Relaxed surfaces of Sc5SbSe5 (Cm)

Miller indices refer to the conventional cell with roughly a = 6.8 Å, b = 11.7 Å, c = 6.8 Å, beta = 109.5°. A slab's termination, or an adsorbate's site, needn't be the most stable one. Unless it was free, the lattice is the bulk crystal's, which may come from another functional.

A (10-1) slab (4 Sb, 20 Sc and 20 Se atoms), relaxed in r2SCAN with the first 22 atoms held:
44
Lattice="7.8305 0 0 0 11.7161 0 0 0 23.2846" pbc="T T F"
Sb 5.896 5.858 10.18
Sc 3.94 0 10.352
Se 1.987 1.949 10.365
Se 5.847 1.969 10.36
Sc 0.039 3.868 10.374
Sc 3.89 3.899 10.368
Se 1.95 5.858 10.373
Sc 0.039 7.848 10.374
Sc 3.89 7.817 10.368
Se 5.847 9.747 10.36
Se 1.987 9.768 10.365
Sb 0.027 0 12.911
Se 3.911 0 13.104
Sc 2 1.99 13.104
Sc 5.852 1.959 13.098
Se 3.948 3.909 13.095
Se 7.808 3.889 13.09
Sc 5.901 5.858 13.083
Se 3.948 7.807 13.095
Se 7.808 7.827 13.09
Sc 2 9.726 13.104
Sc 5.852 9.757 13.098
Sb 3.966 0 7.224
Se 7.805 0 7.383
Se 0.085 3.86 7.551
Se 3.821 3.852 7.568
Se 0.085 7.856 7.551
Se 3.821 7.864 7.568
Sc 1.923 1.936 7.792
Sc 5.924 2.017 7.783
Sc 1.99 5.858 7.79
Sc 5.924 9.699 7.783
Sc 1.923 9.78 7.792
Sc 0.018 0 15.685
Sc 0.036 3.918 15.673
Sc 3.918 3.855 15.693
Sc 0.036 7.798 15.673
Sc 3.918 7.861 15.693
Se 1.915 1.988 15.859
Se 5.955 2.023 15.911
Se 5.868 5.858 15.879
Se 1.915 9.728 15.859
Se 5.955 9.693 15.911
Sb 2.01 5.858 16.524

A (131) slab (4 Sb, 20 Sc and 20 Se atoms), relaxed in r2SCAN with the first 22 atoms held:
44
Lattice="8.7305 0 0 3.406 10.3764 0 0 0 23.279" pbc="T T F"
Se 3.435 1.735 10.239
Sc 9.553 2.586 10.223
Se 6.933 3.443 10.24
Se 10.413 5.186 10.215
Sc 2.587 7.748 10.247
Sc 5.995 9.507 10.232
Sc 4.313 4.305 10.299
Sc 7.812 6.05 10.263
Se 5.188 6.901 10.263
Sb 8.717 8.808 10.262
Se 3.407 10.362 10.269
Se 6.117 0.844 13.028
Sc 3.517 1.69 13.012
Sb 0.915 2.751 13.027
Sc 6.924 3.449 12.997
Se 4.337 4.304 13.034
Se 7.771 6.054 13.004
Sc 5.158 6.905 12.988
Se 11.268 7.762 13.005
Se 6.018 9.505 12.98
Sc 3.417 10.369 13.028
Sc 8.648 8.624 13.064
Se 6.126 0.825 7.107
Sb 4.363 4.387 7.234
Se 0.848 2.546 7.396
Se 7.886 5.991 7.443
Se 11.177 7.819 7.426
Se 5.986 9.563 7.416
Sc 1.711 5.205 7.628
Sc 8.605 8.615 7.572
Sc 3.532 1.693 7.656
Sc 6.951 3.418 7.666
Sc 12.096 10.319 7.698
Sc 6.056 0.803 15.604
Sc 4.291 4.31 15.625
Sc 7.864 6.014 15.587
Sc 2.578 7.732 15.598
Sc 0.874 2.537 15.704
Se 8.606 0.016 15.831
Se 3.502 1.732 15.834
Se 8.762 8.583 15.83
Se 6.932 3.406 15.872
Sb 5.247 6.966 16.04
Se 1.693 5.132 16.195
